Relaxed surfaces of ZnSbAlTe (P3m1)

Miller indices refer to the conventional cell with roughly a = 4.4 Å, c = 21.3 Å. A slab's termination, or an adsorbate's site, needn't be the most stable one. Unless it was free, the lattice is the bulk crystal's, which may come from another functional.

A (01-18) slab (15 Al, 15 Sb, 15 Te and 15 Zn atoms), relaxed in r2SCAN with the first 12 atoms held:
60
Lattice="4.3522 0 0 0 36.9034 0 0 0 23.0584" pbc="T T F"
Sb 0 1.486 11.535
Al 2.176 3.015 11.546
Sb 0 7.656 11.507
Al 2.176 9.18 11.527
Te 0 13.802 11.514
Zn 2.176 15.359 11.486
Te 0 19.937 11.535
Zn 2.176 21.491 11.512
Zn 2.176 27.634 11.523
Te 0 26.07 11.561
Sb 0 32.224 11.556
Al 2.176 33.75 11.572
Sb 0 1.265 6.876
Sb 0 25.915 6.91
Sb 0 32.046 6.904
Te 0 7.519 7.047
Te 0 13.686 7.034
Te 0 19.834 7.062
Al 2.176 2.509 7.633
Zn 2.176 8.731 7.749
Al 2.176 27.185 7.698
Al 2.176 33.308 7.679
Zn 2.176 14.92 7.753
Zn 2.176 21.089 7.797
Zn 0 24.716 9.237
Sb 2.176 4.564 9.321
Al 0 6.073 9.326
Zn 0 12.337 9.264
Zn 0 18.51 9.295
Al 0 30.756 9.289
Al 0 36.874 9.274
Te 2.176 10.771 9.354
Te 2.176 16.91 9.378
Te 2.176 23.064 9.422
Sb 2.176 29.19 9.401
Sb 2.176 35.337 9.378
Sb 2.176 10.797 13.648
Te 2.176 16.925 13.631
Sb 2.176 4.63 13.695
Te 2.176 23.006 13.678
Te 2.176 29.149 13.713
Al 0 6.166 13.814
Al 0 12.34 13.8
Zn 0 18.554 13.764
Zn 0 24.613 13.761
Zn 0 30.736 13.76
Sb 2.176 35.299 13.756
Al 0 36.83 13.797
Al 2.176 14.89 15.249
Al 2.176 8.735 15.325
Zn 2.176 21.041 15.314
Zn 2.176 27.146 15.319
Al 2.176 2.56 15.374
Zn 2.176 33.274 15.396
Te 0 19.782 16.046
Te 0 25.904 16.037
Sb 0 1.32 16.137
Sb 0 7.52 16.148
Sb 0 13.694 16.102
Te 0 32.029 16.075

A (11-20) slab (15 Al, 15 Sb, 15 Te and 15 Zn atoms), relaxed in r2SCAN:
60
Lattice="7.5382 0 0 0 21.276 0 0 0 22.9844" pbc="T T F"
Sb 7.465 2.664 6.862
Sb 2.429 6.197 6.869
Sb 4.911 9.76 6.858
Te 7.52 13.206 7.006
Te 2.503 16.771 6.988
Te 5.05 20.297 7.005
Zn 7.304 0.21 7.677
Al 2.209 3.65 7.682
Al 4.71 7.208 7.674
Al 7.203 10.7 7.685
Zn 2.236 14.343 7.687
Zn 4.759 17.869 7.694
Al 6.434 3.364 9.223
Al 1.401 6.917 9.229
Al 3.909 10.497 9.223
Zn 1.376 17.621 9.238
Zn 3.891 21.136 9.245
Sb 3.904 2.489 9.316
Sb 6.404 6.072 9.32
Sb 1.385 9.623 9.33
Te 3.869 13.176 9.345
Zn 6.384 14.082 9.255
Te 6.398 16.687 9.341
Te 1.369 20.229 9.335
Sb 0.078 2.533 11.492
Al 2.62 3.366 11.492
Sb 2.592 6.088 11.492
Al 5.122 6.956 11.492
Sb 5.093 9.674 11.492
Al 0.094 10.505 11.492
Te 0.079 13.187 11.492
Zn 2.599 14.121 11.492
Te 2.587 16.725 11.492
Zn 5.118 17.624 11.492
Te 5.114 20.234 11.492
Zn 0.099 21.176 11.492
Te 3.869 13.176 13.639
Te 6.398 16.687 13.643
Te 1.369 20.229 13.649
Sb 3.904 2.489 13.668
Sb 6.404 6.072 13.664
Sb 1.385 9.623 13.655
Zn 6.384 14.082 13.729
Zn 1.376 17.621 13.746
Zn 3.891 21.136 13.739
Al 6.434 3.364 13.762
Al 1.401 6.917 13.755
Al 3.909 10.497 13.761
Zn 7.304 0.21 15.307
Al 2.209 3.65 15.302
Al 4.71 7.208 15.31
Al 7.203 10.7 15.299
Zn 2.236 14.343 15.297
Zn 4.759 17.869 15.29
Te 7.52 13.206 15.978
Te 2.503 16.771 15.997
Te 5.05 20.297 15.979
Sb 7.465 2.664 16.123
Sb 2.429 6.197 16.115
Sb 4.911 9.76 16.126

A (11-21) slab (15 Al, 15 Sb, 15 Te and 15 Zn atoms), relaxed in r2SCAN with the first 24 atoms held:
60
Lattice="7.5382 0 0 3.7691 21.387 0 0 0 24.8375" pbc="T T F"
Te 3.769 12.966 10.392
Zn 6.282 13.881 10.486
Te 6.282 16.467 10.751
Zn 8.795 17.378 10.844
Te 8.795 19.964 11.108
Zn 3.769 20.892 11.203
Sb 7.538 2.11 11.47
Al 2.513 2.972 11.558
Sb 2.513 5.663 11.833
Al 5.025 6.531 11.922
Sb 5.025 9.224 12.197
Al 7.538 10.083 12.285
Te 7.538 12.744 12.557
Zn 2.513 13.66 12.651
Te 10.051 16.246 12.915
Zn 5.025 17.156 13.009
Te 5.025 19.742 13.273
Zn 7.538 20.67 13.368
Sb 3.769 1.888 13.634
Al 6.282 2.751 13.723
Sb 6.282 5.442 13.998
Al 1.256 6.31 14.087
Sb 8.795 9.003 14.362
Al 3.769 9.862 14.45
Sb 7.375 2.711 6.86
Sb 2.376 6.274 7.239
Sb 4.845 9.783 7.607
Al 2.007 3.677 7.779
Te 7.392 13.213 8.147
Al 4.656 7.154 8.17
Te 9.877 16.769 8.488
Al 7.108 10.638 8.563
Te 4.818 20.268 8.812
Zn 9.638 14.274 8.892
Al 6.419 3.109 9.229
Zn 4.599 17.781 9.249
Sb 3.803 2.384 9.279
Zn 7.085 21.253 9.536
Al 1.311 6.7 9.646
Sb 6.32 5.812 9.688
Al 3.839 10.282 10.023
Sb 8.848 9.395 10.065
Te 3.765 12.54 14.689
Zn 6.305 13.374 14.867
Te 6.28 16.009 15.07
Zn 8.839 16.863 15.199
Te 8.974 19.512 15.32
Al 2.096 2.961 15.373
Zn 4.015 20.829 15.51
Al 4.573 6.472 15.687
Sb 7.344 1.909 16.074
Al 7.035 9.901 16.057
Sb 2.295 5.399 16.396
Zn 9.635 13.463 16.44
Zn 6.978 19.518 16.746
Sb 4.747 8.909 16.769
Zn 4.562 16.942 16.788
Te 7.391 12.312 17.043
Te 9.869 15.82 17.413
Te 4.776 19.324 17.783

A (11-22) slab (15 Al, 15 Sb, 15 Te and 15 Zn atoms), relaxed in r2SCAN with the first 24 atoms held:
60
Lattice="7.5382 0 0 0 21.7166 0 0 0 25.8121" pbc="T T F"
Al 1.256 5.56 10.861
Zn 5.025 16.46 10.87
Sb 1.256 8.212 11.404
Te 5.025 19.006 11.391
Al 3.769 9.058 11.577
Zn 0 19.92 11.578
Sb 0 0.77 12.103
Te 3.769 11.679 12.113
Al 2.513 1.619 12.276
Zn 6.282 12.58 12.297
Sb 2.513 4.269 12.818
Te 6.282 15.127 12.818
Al 5.025 5.124 12.993
Zn 1.256 16.024 13.002
Sb 5.025 7.776 13.536
Te 1.256 18.57 13.523
Al 0 8.622 13.709
Zn 3.769 19.484 13.71
Sb 3.769 0.333 14.235
Te 0 11.243 14.245
Al 6.282 1.182 14.408
Zn 2.513 12.144 14.429
Sb 6.282 3.833 14.95
Te 2.513 14.691 14.95
Sb 1.432 8.359 7.169
Te 3.631 12.47 7.7
Al 3.404 9.884 7.955
Sb 2.157 5.7 8.231
Te 6.121 16.01 8.46
Zn 5.893 13.484 8.605
Te 1.1 19.484 9.164
Al 4.522 6.096 9.251
Sb 5.212 8.644 9.329
Al 0.218 9.395 9.33
Zn 0.844 16.963 9.344
Sb 3.428 1.364 9.727
Te 0.032 12.007 9.952
Zn 3.352 20.498 10.027
Zn 2.524 12.969 10.095
Sb 6.243 4.647 10.617
Al 5.749 1.987 10.657
Te 2.521 15.502 10.699
Al 1.291 4.782 15.201
Zn 5.043 15.551 15.224
Al 3.253 8.484 15.357
Te 5.025 18.121 15.627
Sb 0.975 7.401 15.89
Zn 0.02 18.984 15.911
Zn 5.871 12.031 16.081
Sb 0.027 21.558 16.316
Te 3.612 10.819 16.476
Al 2.484 0.886 16.672
Zn 0.841 15.464 16.794
Al 4.665 3.022 16.885
Te 6.133 14.259 17.263
Sb 2.185 3.519 17.362
Zn 3.381 18.984 17.503
Al 5.446 0.671 17.643
Te 1.134 17.696 17.939
Sb 3.457 21.205 18.787
